Relaxed point defects in PbGe2O6 (P-31m)

Each is one defect in a periodic cell, named by the atoms that it adds and removes. Nearby atoms may have rearranged, and its site needn't be the most stable one. Unless it was free, the lattice is the bulk crystal's, which may come from another functional.

One O vacancy (Ge16O47Pb8, charge +2), loosely relaxed in r2SCAN:
71
Lattice="9.8974 0 0 4.9487 8.5714 0 2.4744 -4.2857 9.1586" pbc="T T T"
O 9.009 1.531 1.225
O 11.512 2.632 1.243
O 6.55 2.721 1.239
O 4.298 4.304 1.247
O 9.253 4.267 1.247
O 6.567 5.937 1.245
O 11.491 5.856 1.236
O 13.959 7.045 1.229
O 6.752 -0.001 1.259
O 4.042 1.564 1.298
O 8.987 7.008 1.298
Ge 7.43 1.422 2.293
Ge 9.919 2.821 2.254
Ge 5.008 2.901 2.28
Ge 4.967 5.745 2.258
Ge 9.954 5.675 2.279
Ge 12.386 7.149 2.292
Ge 2.58 1.591 2.455
Ge 7.518 6.977 2.459
O 0.91 -1.464 3.239
O 3.101 -0.003 3.228
O 10.813 1.462 3.234
O 8.104 0.002 3.324
O 5.86 1.574 3.328
O 8.365 2.697 3.308
O 10.642 4.234 3.282
O 5.711 4.335 3.275
O 13.303 5.864 3.301
O 10.814 6.989 3.332
O 13.36 2.82 3.402
O 8.418 5.756 3.409
Pb 5.001 -0.015 4.601
Pb 9.856 0.019 4.619
Pb 7.433 4.212 4.622
Pb 12.351 4.359 4.622
O 4.036 -1.557 5.844
O 8.954 -1.56 5.814
O 11.674 0.002 5.811
O 4.017 1.53 5.801
O 6.502 2.714 5.848
O 11.447 2.74 5.838
O 14.158 4.286 5.785
O 6.513 5.834 5.814
O 6.49 -2.715 5.873
O 6.755 0.001 5.859
O 8.971 1.591 5.86
O 9.22 4.29 5.871
Ge 9.862 -2.848 6.817
Ge 14.793 2.835 6.823
Ge 4.926 -2.852 6.904
Ge 7.405 -1.423 6.901
Ge 12.346 -1.427 6.852
Ge 7.405 1.428 6.897
Ge 12.343 1.42 6.858
Ge 9.893 2.869 6.898
O 3.338 -2.728 7.924
O 8.306 -2.732 7.891
O 5.832 -1.561 7.929
O 10.775 -1.576 7.874
O 8.096 0.006 7.919
O 13.024 -0.008 7.893
O 5.821 1.575 7.898
O 10.784 1.558 7.907
O 8.298 2.743 7.938
O 13.243 2.717 7.874
O 15.409 4.279 7.855
O 10.513 4.29 8
Pb 17.124 4.288 9.02
Pb 4.944 0.002 9.14
Pb 9.916 -0.003 9.143
Pb 12.388 4.283 9.157

One Pb vacancy (Ge16O48Pb7, charge -4), loosely relaxed in r2SCAN:
71
Lattice="9.8974 0 0 4.9487 8.5714 0 2.4744 -4.2857 9.1586" pbc="T T T"
Pb 4.95 0.001 0.002
Pb 2.475 4.286 0.002
Pb 7.424 4.286 0.001
O 11.453 5.828 1.249
O 1.861 -0.001 1.286
O 6.702 0.004 1.282
O 4.075 1.566 1.252
O 8.966 1.614 1.296
O 6.505 2.744 1.254
O 11.493 2.768 1.28
O 4.268 4.265 1.253
O 9.215 4.31 1.257
O 6.544 5.812 1.279
O 9.021 7.007 1.253
O 13.916 6.96 1.285
Ge 12.41 7.135 2.25
Ge 2.463 1.392 2.25
Ge 7.461 1.437 2.26
Ge 9.873 2.828 2.26
Ge 4.947 2.861 2.303
Ge 4.923 5.744 2.253
Ge 9.896 5.718 2.302
Ge 7.414 7.181 2.255
O 8.066 -0.006 3.347
O 5.87 1.57 3.317
O 10.819 1.585 3.348
O 3.372 2.7 3.311
O 5.611 4.3 3.314
O 10.556 4.273 3.314
O 8.32 5.866 3.317
O 5.862 6.989 3.349
O 10.823 7 3.312
O 3.202 0.004 3.355
O 8.293 2.78 3.361
O 13.242 5.8 3.352
Pb 9.906 -0.013 4.542
Pb 4.972 0.013 4.577
Pb 7.416 4.3 4.615
Pb 12.35 4.274 4.578
O 6.498 -2.714 5.848
O 11.46 -2.704 5.81
O 9.002 -1.579 5.841
O 4.081 -1.513 5.807
O 6.765 0.014 5.845
O 11.71 -0.013 5.845
O 9.029 1.507 5.797
O 13.949 1.586 5.849
O 6.502 2.702 5.811
O 11.453 2.718 5.842
O 9.256 4.293 5.811
O 14.119 4.282 5.805
Ge 9.908 -2.894 6.903
Ge 4.911 -2.848 6.909
Ge 12.399 -1.457 6.905
Ge 7.426 -1.431 6.857
Ge 12.374 1.426 6.857
Ge 7.449 1.459 6.9
Ge 9.86 2.85 6.899
Ge 14.86 2.894 6.908
O 3.405 -2.673 7.874
O 8.301 -2.72 7.906
O 5.869 -1.541 7.91
O 10.778 -1.525 7.879
O 8.107 -0.023 7.901
O 13.053 0.022 7.907
O 5.829 1.518 7.88
O 10.816 1.543 7.905
O 8.355 2.674 7.863
O 13.246 2.721 7.907
O 10.619 4.283 7.878
O 15.459 4.288 7.873

One Pb vacancy (Ge16O48Pb7, charge -3, atomic moments summing to 0.8 μB), loosely relaxed in r2SCAN:
71
Lattice="9.8974 0 0 4.9487 8.5714 0 2.4744 -4.2857 9.1586" pbc="T T T"
Pb 4.949 0.001 0
Pb 2.474 4.285 -0.001
Pb 7.424 4.286 0
O 11.457 5.829 1.248
O 1.851 -0.004 1.282
O 6.714 -0.001 1.268
O 4.069 1.559 1.253
O 8.971 1.607 1.283
O 6.509 2.738 1.252
O 11.492 2.759 1.273
O 4.27 4.264 1.252
O 9.216 4.304 1.257
O 6.542 5.814 1.278
O 9.017 7.007 1.252
O 13.925 6.965 1.284
Ge 2.468 1.4 2.262
Ge 7.457 1.432 2.259
Ge 9.879 2.83 2.26
Ge 4.949 2.857 2.301
Ge 4.927 5.731 2.258
Ge 9.899 5.715 2.3
Ge 12.404 7.131 2.256
Ge 7.422 7.167 2.263
O 8.077 -0.007 3.336
O 5.869 1.563 3.316
O 10.814 1.573 3.337
O 3.375 2.705 3.315
O 5.617 4.295 3.316
O 10.56 4.272 3.315
O 13.248 5.803 3.35
O 8.322 5.858 3.32
O 5.857 7.001 3.34
O 10.82 7.002 3.311
O 3.193 0.001 3.351
O 8.301 2.765 3.353
Pb 4.969 0.01 4.579
Pb 9.898 -0.001 4.557
Pb 7.423 4.288 4.603
Pb 12.353 4.277 4.581
O 6.501 -2.716 5.848
O 11.463 -2.714 5.818
O 8.999 -1.572 5.838
O 4.074 -1.516 5.808
O 6.762 0.015 5.845
O 11.705 -0.009 5.843
O 9.02 1.522 5.806
O 13.948 1.582 5.845
O 6.508 2.714 5.822
O 11.453 2.723 5.843
O 9.244 4.294 5.822
O 14.128 4.285 5.808
Ge 9.899 -2.881 6.896
Ge 4.916 -2.844 6.902
Ge 7.423 -1.429 6.858
Ge 12.396 -1.445 6.9
Ge 12.372 1.43 6.858
Ge 7.442 1.457 6.9
Ge 9.865 2.855 6.899
Ge 14.854 2.886 6.898
O 3.399 -2.674 7.871
O 8.305 -2.721 7.907
O 5.865 -1.543 7.911
O 10.78 -1.528 7.88
O 8.106 -0.018 7.902
O 13.05 0.023 7.907
O 5.83 1.529 7.889
O 10.811 1.549 7.906
O 8.35 2.681 7.876
O 13.252 2.727 7.906
O 10.606 4.288 7.891
O 15.473 4.291 7.878

One Ge vacancy (Ge15O48Pb8, charge -4), loosely relaxed in r2SCAN:
71
Lattice="9.8974 0 0 4.9487 8.5714 0 2.4744 -4.2857 9.1586" pbc="T T T"
Pb 4.958 0.005 0.059
Pb 9.856 0.068 0.061
Pb 12.332 4.219 0.073
Pb 7.502 4.271 0.062
O 8.981 1.543 1.155
O 11.503 2.721 1.169
O 9.202 4.301 1.172
O 1.801 -0.004 1.259
O 6.752 0.019 1.268
O 4.042 1.549 1.268
O 6.519 2.72 1.255
O 4.302 4.283 1.259
O 6.516 5.865 1.257
O 11.467 5.851 1.257
O 9.014 7.004 1.265
O 13.929 6.993 1.253
Ge 2.331 1.506 2.291
Ge 7.573 1.514 2.288
Ge 4.949 2.831 2.291
Ge 9.892 5.545 2.289
Ge 4.953 5.716 2.289
Ge 7.448 7.154 2.288
Ge 12.349 7.152 2.288
O 3.159 0.013 3.306
O 8.095 -0.003 3.32
O 5.87 1.553 3.316
O 3.383 2.718 3.321
O 5.601 4.28 3.322
O 8.323 5.847 3.324
O 13.284 5.867 3.32
O 5.864 6.995 3.32
O 10.786 7.005 3.312
O 10.815 1.537 3.419
O 8.299 2.724 3.418
O 10.584 4.305 3.408
Pb 4.96 0.002 4.52
Pb 9.928 0.074 4.515
Pb 7.461 4.214 4.517
Pb 12.294 4.28 4.504
O 6.547 -2.708 5.849
O 4.072 -1.547 5.822
O 9.017 -1.528 5.809
O 11.703 -0.014 5.842
O 13.938 1.55 5.832
O 14.123 4.274 5.809
O 6.55 5.8 5.799
O 6.753 0.015 5.856
O 8.98 1.566 5.894
O 6.501 2.708 5.874
O 11.475 2.738 5.873
O 9.231 4.296 5.871
Ge 9.902 -2.872 6.816
Ge 12.382 -1.443 6.85
Ge 4.976 -2.843 6.868
Ge 7.45 -1.416 6.867
Ge 7.412 1.436 6.92
Ge 12.359 1.419 6.87
Ge 14.826 2.842 6.868
Ge 9.891 2.869 6.888
O 10.795 -1.579 7.84
O 3.389 -2.728 7.865
O 8.341 -2.732 7.88
O 5.881 -1.553 7.888
O 8.136 -0.001 7.925
O 13.057 -0.006 7.869
O 5.816 1.519 7.928
O 10.788 1.567 7.896
O 13.263 2.721 7.906
O 8.297 2.769 7.936
O 10.594 4.297 7.916
O 15.497 4.273 7.86

One Ge vacancy (Ge15O48Pb8, charge -3, atomic moments summing to 0.9 μB), loosely relaxed in r2SCAN:
71
Lattice="9.8974 0 0 4.9487 8.5714 0 2.4744 -4.2857 9.1586" pbc="T T T"
Pb 4.953 0.024 0.048
Pb 7.469 4.27 0.037
Pb 12.356 4.273 0.033
Pb 9.847 0.052 0.058
O 9.208 4.312 1.092
O 8.966 1.538 1.154
O 6.501 2.714 1.25
O 6.503 5.867 1.248
O 11.464 5.863 1.219
O 1.778 0.025 1.29
O 6.729 0.012 1.277
O 3.976 1.561 1.276
O 11.464 2.829 1.339
O 4.276 4.277 1.256
O 8.994 7.017 1.251
O 13.917 6.986 1.266
Ge 9.868 5.568 2.199
Ge 7.564 1.509 2.287
Ge 4.933 2.822 2.285
Ge 4.944 5.711 2.289
Ge 7.431 7.142 2.287
Ge 12.337 7.144 2.295
Ge 2.34 1.466 2.389
O 10.665 4.211 3.227
O 3.161 -0.016 3.325
O 8.077 -0.014 3.328
O 5.851 1.535 3.302
O 5.587 4.271 3.31
O 8.337 5.807 3.291
O 13.267 5.848 3.321
O 10.766 6.946 3.302
O 5.863 6.979 3.33
O 3.388 2.708 3.359
O 8.288 2.711 3.422
O 10.822 1.527 3.49
Pb 4.977 -0.011 4.53
Pb 9.911 0.046 4.541
Pb 7.442 4.216 4.518
Pb 12.346 4.277 4.542
O 6.545 -2.709 5.836
O 4.076 -1.551 5.823
O 9.02 -1.534 5.815
O 4.053 1.547 5.837
O 9.259 4.306 5.831
O 14.155 4.285 5.809
O 6.572 5.794 5.818
O 6.758 0.014 5.859
O 11.71 -0.012 5.858
O 8.99 1.572 5.89
O 6.504 2.712 5.864
O 11.491 2.76 5.868
Ge 9.917 -2.867 6.831
Ge 4.975 -2.843 6.869
Ge 7.45 -1.414 6.867
Ge 12.393 -1.438 6.859
Ge 12.369 1.426 6.87
Ge 7.427 1.451 6.903
Ge 14.833 2.848 6.867
Ge 9.902 2.879 6.879
O 10.804 -1.575 7.848
O 3.412 -2.704 7.91
O 8.341 -2.725 7.879
O 5.876 -1.549 7.902
O 8.13 0.007 7.921
O 13.084 -0.002 7.874
O 5.842 1.546 7.926
O 10.794 1.575 7.885
O 13.267 2.733 7.902
O 8.304 2.791 7.921
O 10.595 4.305 7.914
O 15.501 4.275 7.868

One interstitial O atom (Ge16O49Pb8, charge -2), loosely relaxed in r2SCAN:
73
Lattice="9.8974 0 0 4.9487 8.5714 0 2.4744 -4.2857 9.1586" pbc="T T T"
Pb 7.4 4.248 0.018
Pb 4.957 8.545 0.018
O 8.988 1.55 1.249
O 9.233 4.246 1.238
O 11.497 5.762 1.237
O 13.945 6.961 1.237
O 1.804 -0.006 1.312
O 6.711 -0.014 1.254
O 6.494 2.701 1.304
O 11.506 2.691 1.333
O 4.263 4.22 1.33
O 6.506 5.832 1.254
O 8.994 7.017 1.258
O 4.102 1.432 1.547
Ge 9.91 5.692 2.244
Ge 12.353 7.101 2.241
Ge 7.407 1.393 2.312
Ge 9.899 2.828 2.298
Ge 4.942 5.682 2.302
Ge 7.432 7.123 2.319
Ge 2.471 1.391 2.425
Ge 4.954 2.821 2.424
O 8.158 -0.05 3.226
O 8.308 5.758 3.244
O 8.323 2.708 3.322
O 10.549 4.268 3.338
O 13.265 5.834 3.335
O 5.835 6.983 3.328
O 10.801 6.971 3.308
O 3.124 -0.07 3.434
O 5.897 1.535 3.43
O 10.76 1.523 3.375
O 13.255 2.723 3.44
O 5.643 4.282 3.372
Pb 9.819 -0.054 4.621
Pb 7.475 4.305 4.621
Pb 12.338 4.305 4.613
Pb 4.998 -0.1 4.773
O 7.082 0.093 5.591
O 3.818 -1.812 5.652
O 11.644 0.013 5.847
O 9.025 1.589 5.841
O 16.349 5.822 5.844
O 6.488 -2.719 5.884
O 8.953 -1.581 5.873
O 13.921 1.575 5.874
O 11.473 2.729 5.864
O 6.504 2.778 5.851
O 9.224 4.282 5.883
O 14.13 4.276 5.869
Ge 12.328 -1.434 6.839
Ge 7.409 1.451 6.829
Ge 9.87 -2.867 6.881
Ge 7.309 -1.398 6.946
O 5.409 -0.696 6.95
Ge 12.358 1.428 6.911
Ge 9.893 2.835 6.881
Ge 14.82 2.862 6.915
Ge 4.942 -2.799 6.962
O 3.355 -2.692 7.944
O 8.377 -2.71 7.921
O 10.776 -1.561 7.906
O 8.028 0.012 7.934
O 12.977 -0.024 7.912
O 10.766 1.519 7.923
O 5.88 1.621 7.927
O 8.308 2.711 7.909
O 13.237 2.746 7.946
O 10.5 4.191 7.928
O 15.525 4.292 7.925
O 6.111 -2.139 8.416
Pb 5.023 -0.16 9.048
Pb 7.329 -4.162 9.15

One interstitial O atom (Ge16O49Pb8, charge -1, atomic moments summing to 0.9 μB), loosely relaxed in r2SCAN:
73
Lattice="9.8974 0 0 4.9487 8.5714 0 2.4744 -4.2857 9.1586" pbc="T T T"
Pb 4.923 0.024 0.011
Pb 7.392 4.26 0.026
Pb 14.813 8.523 0.031
O 1.79 -0.013 1.297
O 6.732 -0.024 1.263
O 8.982 1.552 1.259
O 6.506 2.698 1.288
O 11.472 2.713 1.335
O 4.281 4.234 1.3
O 9.209 4.258 1.27
O 6.515 5.827 1.275
O 11.477 5.789 1.26
O 8.992 6.999 1.271
O 13.942 6.954 1.261
O 4.088 1.46 1.422
Ge 7.413 1.4 2.315
Ge 9.888 2.831 2.309
Ge 4.948 5.674 2.317
Ge 9.895 5.69 2.281
Ge 7.424 7.13 2.316
Ge 12.362 7.102 2.278
Ge 2.469 1.402 2.361
Ge 4.953 2.819 2.374
O 8.163 -0.045 3.243
O 8.316 2.706 3.341
O 8.316 5.806 3.311
O 13.26 5.813 3.339
O 5.839 6.986 3.336
O 10.801 6.978 3.327
O 3.138 -0.045 3.394
O 5.872 1.53 3.383
O 10.778 1.531 3.364
O 13.264 2.71 3.393
O 5.635 4.266 3.364
O 10.542 4.269 3.355
Pb 9.877 -0.02 4.595
Pb 7.454 4.3 4.616
Pb 12.328 4.281 4.611
Pb 4.98 -0.077 4.693
O 7.027 0.156 5.53
O 3.928 -1.731 5.789
O 8.967 -1.578 5.819
O 11.681 -0.021 5.849
O 9.029 1.569 5.843
O 16.341 5.828 5.838
O 6.466 -2.707 5.893
O 4.067 1.53 5.889
O 11.494 2.687 5.854
O 6.514 2.798 5.866
O 9.242 4.246 5.87
O 14.109 4.275 5.875
Ge 7.381 -1.352 6.808
Ge 9.839 -2.859 6.888
Ge 12.319 -1.471 6.873
Ge 12.381 1.387 6.905
Ge 7.415 1.467 6.851
Ge 9.919 2.803 6.887
Ge 14.831 2.869 6.91
Ge 4.906 -2.905 6.967
O 5.687 -0.605 7.088
O 3.263 -2.81 7.902
O 8.26 -2.678 7.894
O 10.742 -1.558 7.904
O 13.017 -0.061 7.918
O 8.08 0.014 7.885
O 10.797 1.497 7.923
O 8.338 2.711 7.92
O 13.256 2.703 7.939
O 10.579 4.17 7.919
O 15.46 4.313 7.943
O 5.901 1.681 7.964
O 5.728 -2.089 8.44
Pb 4.992 -0.073 9.123

One interstitial Pb atom (Ge16O48Pb9, charge +4), loosely relaxed in r2SCAN:
73
Lattice="9.8974 0 0 4.9487 8.5714 0 2.4744 -4.2857 9.1586" pbc="T T T"
Pb 2.479 1.413 0.008
Pb 7.456 4.281 0.003
Pb 10.187 8.384 0.009
Pb 14.584 8.39 0.007
O 6.541 2.694 1.225
O 9.279 4.275 1.24
O 6.513 5.852 1.244
O 6.9 -0.018 1.28
O 9.083 1.53 1.273
O 4.234 4.238 1.265
O 11.425 5.958 1.279
O 13.881 6.892 1.286
O 8.986 7.042 1.27
O 1.682 0.037 1.397
O 4.089 1.394 1.368
O 11.604 2.781 1.407
Ge 7.481 1.447 2.295
Ge 4.992 2.837 2.264
Ge 9.902 2.87 2.323
Ge 4.965 5.67 2.305
Ge 9.875 5.709 2.304
Ge 7.417 7.093 2.32
Ge 12.381 7.131 2.424
Ge 2.475 1.399 2.793
O 5.823 -1.548 3.345
O 5.887 1.544 3.287
O 8.335 2.736 3.312
O 5.625 4.252 3.3
O 10.633 4.296 3.3
O 8.314 5.791 3.31
O 5.837 6.997 3.324
O 8.123 0.002 3.364
O 13.291 5.809 3.355
O 3.143 -0.108 3.46
O 10.749 1.613 3.49
O 3.498 2.701 3.452
Pb 7.375 4.26 4.542
Pb 9.869 -0.068 4.624
Pb 5.056 0.038 4.583
Pb 12.403 4.284 4.585
O 6.578 -2.643 5.722
O 3.975 -1.543 5.699
O 9.268 4.182 5.677
O 4.07 1.496 5.823
O 6.56 2.709 5.795
O 14.171 4.287 5.816
O 6.526 5.812 5.837
O 8.989 -1.58 5.866
O 6.775 0.003 5.879
O 11.668 -0.011 5.854
O 9.036 1.529 5.85
O 11.535 2.743 5.869
Ge 4.937 -2.874 6.385
Ge 14.866 2.837 6.741
Ge 12.349 -1.44 6.839
Ge 9.934 2.819 6.842
Ge 9.893 -2.855 6.864
Ge 7.447 -1.419 6.903
Ge 7.49 1.433 6.865
Ge 12.38 1.379 6.864
O 3.38 -2.877 7.758
O 5.747 -1.476 7.802
O 10.702 4.338 7.766
O 8.286 -2.77 7.905
O 10.823 -1.604 7.919
O 13.089 -0.06 7.895
O 8.101 -0.004 7.937
O 10.839 1.58 7.927
O 5.935 1.667 7.883
O 13.373 2.593 7.891
O 8.361 2.779 7.887
O 15.42 4.254 7.875
Pb 14.852 0.315 9.153

One interstitial Pb atom (Ge16O48Pb9, charge +2), loosely relaxed in r2SCAN:
73
Lattice="9.8974 0 0 4.9487 8.5714 0 2.4744 -4.2857 9.1586" pbc="T T T"
Pb 10.188 8.39 0.005
Pb 14.555 8.403 0.004
O 6.529 2.712 1.23
O 9.263 4.295 1.242
O 6.491 5.864 1.248
O 6.918 0.012 1.29
O 9.067 1.576 1.297
O 4.241 4.237 1.286
O 11.382 6.011 1.28
O 13.851 6.875 1.288
O 8.937 7.045 1.284
O 1.697 0.061 1.426
O 4.052 1.43 1.394
O 11.584 2.761 1.429
Ge 7.476 1.475 2.299
Ge 4.982 2.851 2.277
Ge 9.892 2.893 2.331
Ge 4.943 5.674 2.303
Ge 9.846 5.741 2.298
Ge 7.398 7.108 2.329
Ge 12.369 7.149 2.421
Ge 2.463 1.417 2.768
O 5.804 -1.512 3.339
O 5.883 1.564 3.289
O 8.323 2.767 3.324
O 5.619 4.27 3.314
O 10.621 4.328 3.286
O 8.296 5.806 3.321
O 15.716 7.003 3.322
O 8.118 0.021 3.365
O 13.273 5.826 3.36
O 3.124 -0.086 3.473
O 10.744 1.644 3.505
O 3.483 2.715 3.468
Pb 7.366 4.281 4.547
Pb 9.862 -0.044 4.606
Pb 5.031 0.052 4.576
Pb 12.383 4.295 4.575
O 6.564 -2.628 5.688
O 3.952 -1.531 5.672
O 9.262 4.205 5.654
O 8.976 -1.558 5.837
O 11.639 -0.002 5.838
O 4.061 1.499 5.819
O 9.026 1.543 5.831
O 6.541 2.726 5.774
O 14.141 4.297 5.808
O 16.393 5.823 5.832
O 6.763 0.03 5.867
O 11.525 2.747 5.864
Ge 4.927 -2.848 6.382
Ge 14.853 2.851 6.734
Ge 12.33 -1.432 6.823
Ge 9.925 2.836 6.826
Ge 9.856 -2.833 6.856
Ge 7.436 -1.397 6.877
Ge 12.362 1.381 6.855
Ge 7.484 1.461 6.854
O 3.388 -2.839 7.721
O 10.671 4.36 7.733
O 5.743 -1.491 7.758
O 8.267 -2.72 7.88
O 10.802 -1.592 7.907
O 13.044 -0.059 7.863
O 8.09 0.02 7.919
O 10.825 1.594 7.916
O 5.95 1.716 7.872
O 13.37 2.574 7.874
O 8.371 2.791 7.854
O 15.366 4.278 7.86
Pb 14.833 0.349 9.146
Pb 4.938 -2.861 9.157
Pb 9.914 0.012 9.157

One interstitial Pb atom (Ge16O48Pb9, charge +3, atomic moments summing to 0.9 μB), loosely relaxed in r2SCAN:
73
Lattice="9.8974 0 0 4.9487 8.5714 0 2.4744 -4.2857 9.1586" pbc="T T T"
Pb 10.179 8.396 0.003
Pb 14.561 8.406 0.001
O 6.527 2.712 1.225
O 9.264 4.293 1.237
O 6.496 5.869 1.244
O 6.901 0.006 1.282
O 9.067 1.561 1.284
O 4.23 4.247 1.272
O 11.398 5.993 1.276
O 13.859 6.894 1.286
O 8.956 7.052 1.275
O 1.686 0.062 1.414
O 4.063 1.422 1.375
O 11.585 2.778 1.413
Ge 7.47 1.47 2.295
Ge 4.977 2.853 2.267
Ge 9.889 2.89 2.325
Ge 4.948 5.682 2.301
Ge 9.854 5.733 2.297
Ge 7.402 7.109 2.325
Ge 12.368 7.149 2.421
Ge 2.459 1.414 2.774
O 5.806 -1.521 3.338
O 5.877 1.563 3.285
O 8.321 2.761 3.315
O 5.614 4.27 3.303
O 10.62 4.321 3.289
O 8.298 5.806 3.313
O 15.719 7.009 3.322
O 8.112 0.021 3.362
O 13.275 5.826 3.355
O 3.128 -0.088 3.465
O 10.739 1.64 3.496
O 3.481 2.715 3.455
Pb 7.363 4.279 4.543
Pb 9.859 -0.046 4.613
Pb 5.035 0.055 4.576
Pb 12.385 4.296 4.577
O 6.564 -2.628 5.702
O 3.955 -1.528 5.681
O 9.259 4.202 5.663
O 8.975 -1.559 5.849
O 11.646 0.002 5.845
O 4.057 1.506 5.819
O 9.023 1.546 5.839
O 6.542 2.726 5.783
O 14.148 4.301 5.809
O 16.401 5.826 5.831
O 6.761 0.025 5.87
O 11.522 2.753 5.865
Ge 4.924 -2.85 6.379
Ge 14.851 2.853 6.734
Ge 12.332 -1.428 6.828
Ge 9.922 2.836 6.833
Ge 9.866 -2.835 6.856
Ge 7.434 -1.399 6.886
Ge 12.363 1.389 6.857
Ge 7.479 1.455 6.857
O 3.377 -2.85 7.734
O 10.682 4.355 7.749
O 5.737 -1.475 7.774
O 8.269 -2.736 7.89
O 10.805 -1.59 7.911
O 13.06 -0.051 7.877
O 8.087 0.016 7.926
O 10.824 1.595 7.92
O 5.933 1.7 7.876
O 13.363 2.593 7.881
O 8.358 2.794 7.868
O 15.383 4.275 7.864
Pb 14.835 0.34 9.146
Pb 4.938 -2.861 9.152
Pb 9.914 0.012 9.156

One interstitial Ge atom (Ge17O48Pb8, charge +4), loosely relaxed in r2SCAN:
73
Lattice="9.8974 0 0 4.9487 8.5714 0 2.4744 -4.2857 9.1586" pbc="T T T"
O 1.769 0.139 1.202
O 3.951 1.464 1.184
O 6.507 2.711 1.206
O 11.602 2.685 1.196
O 4.227 4.29 1.244
O 9.271 4.28 1.225
O 6.508 5.892 1.224
O 6.847 -0.004 1.277
O 9.035 1.537 1.265
O 11.428 5.952 1.278
O 8.998 7.039 1.263
O 13.882 6.951 1.282
Ge 4.953 2.882 2.225
Ge 7.433 1.457 2.288
Ge 9.882 2.858 2.279
Ge 4.956 5.717 2.292
Ge 9.881 5.708 2.303
Ge 7.436 7.116 2.285
Ge 12.366 7.153 2.402
Ge 2.467 1.416 2.639
O 5.799 1.541 3.22
O 10.658 4.263 3.244
O 10.791 -1.496 3.263
O 8.315 2.747 3.298
O 5.62 4.286 3.278
O 8.312 5.807 3.308
O 5.821 -1.561 3.366
O 3.143 -0.064 3.378
O 8.076 0.03 3.378
O 10.758 1.609 3.402
O 3.442 2.732 3.355
O 13.291 5.848 3.36
Pb 7.37 4.269 4.541
Pb 5.018 0.044 4.578
Pb 9.854 -0.034 4.616
Pb 12.401 4.305 4.579
O 6.559 -2.667 5.8
O 3.987 -1.527 5.773
O 11.658 0.014 5.847
O 4.031 1.541 5.789
O 6.535 2.694 5.773
O 9.243 4.231 5.753
O 14.181 4.305 5.797
O 8.994 -1.56 5.876
O 6.705 -0.03 5.933
O 9.009 1.546 5.858
O 11.493 2.816 5.911
O 6.573 5.812 5.891
Ge 4.93 -2.851 6.513
Ge 14.85 2.851 6.753
Ge 9.901 -2.848 6.864
Ge 7.445 -1.433 6.927
Ge 12.353 -1.4 6.869
Ge 7.449 1.427 6.865
Ge 12.356 1.422 6.852
Ge 9.889 2.848 6.877
O 8.302 -2.763 7.911
O 10.829 -1.591 7.931
O 8.073 -0.003 7.947
O 13.067 -0.01 7.891
O 10.815 1.609 7.931
O 5.893 1.653 7.878
O 13.341 2.638 7.879
O 8.32 2.773 7.889
O 15.437 4.264 7.87
O 3.477 -2.819 7.952
O 5.715 -1.593 7.969
O 10.599 4.422 7.958
Ge 4.947 -2.855 9.155
Pb 9.914 0.013 9.155
Pb 14.829 0.29 9.151
Pb 12.61 4.13 9.157
Pb 17.082 4.15 9.155

One interstitial Ge atom (Ge17O48Pb8, charge +2), loosely relaxed in r2SCAN:
73
Lattice="9.8974 0 0 4.9487 8.5714 0 2.4744 -4.2857 9.1586" pbc="T T T"
Pb 7.41 4.299 0
O 4.05 1.56 1.241
O 6.516 2.709 1.24
O 4.289 4.279 1.217
O 9.232 4.281 1.241
O 11.466 5.843 1.239
O 8.986 6.988 1.211
O 1.611 -0.004 1.286
O 6.747 -0.004 1.321
O 9.091 1.39 1.286
O 11.475 2.727 1.317
O 6.518 5.843 1.317
O 14.038 7.172 1.297
Ge 9.899 -0.004 2.288
Ge 2.532 1.461 2.285
Ge 7.363 1.455 2.296
Ge 4.951 2.851 2.289
Ge 9.905 2.918 2.291
Ge 4.941 5.646 2.284
Ge 9.896 5.713 2.285
Ge 7.485 7.109 2.279
Ge 12.314 7.104 2.289
O 10.704 -1.397 3.288
O 3.151 -0.002 3.254
O 8.288 -0.004 3.289
O 10.707 1.393 3.279
O 3.38 2.722 3.334
O 8.33 2.72 3.259
O 5.615 4.283 3.334
O 13.27 5.839 3.257
O 8.331 5.855 3.335
O 10.796 7.005 3.333
O 5.861 1.576 3.364
O 10.558 4.284 3.357
Pb 4.919 -0.016 4.596
Pb 7.437 4.265 4.575
Pb 12.392 4.298 4.596
Pb 9.885 0.015 5.137
O 8.907 -1.716 5.765
O 4.06 -1.583 5.816
O 6.765 -0.003 5.799
O 11.864 -0.006 5.781
O 4.064 1.558 5.834
O 8.9 1.717 5.768
O 11.455 2.699 5.793
O 14.161 4.263 5.828
O 11.458 5.825 5.833
O 6.54 2.803 5.944
O 6.539 5.807 5.896
O 9.138 4.3 5.955
Ge 9.861 -2.875 6.865
Ge 4.975 -2.839 6.865
Ge 7.396 -1.454 6.868
Ge 12.408 -1.417 6.867
Ge 7.388 1.411 6.865
Ge 12.401 1.441 6.871
Ge 14.816 2.838 6.862
Ge 9.931 2.869 6.869
O 10.782 -1.531 7.839
O 8.182 -0.02 7.779
O 10.778 1.476 7.789
O 8.311 -2.709 7.918
O 5.863 -1.546 7.899
O 13.056 0.016 7.906
O 5.864 1.581 7.941
O 13.255 2.72 7.899
O 10.556 4.283 7.934
O 3.465 -2.575 7.969
O 8.418 2.563 7.966
O 15.353 4.285 7.953
Pb 7.435 4.267 8.598
Pb 4.928 -0.019 9.137
Pb 12.401 4.295 9.137
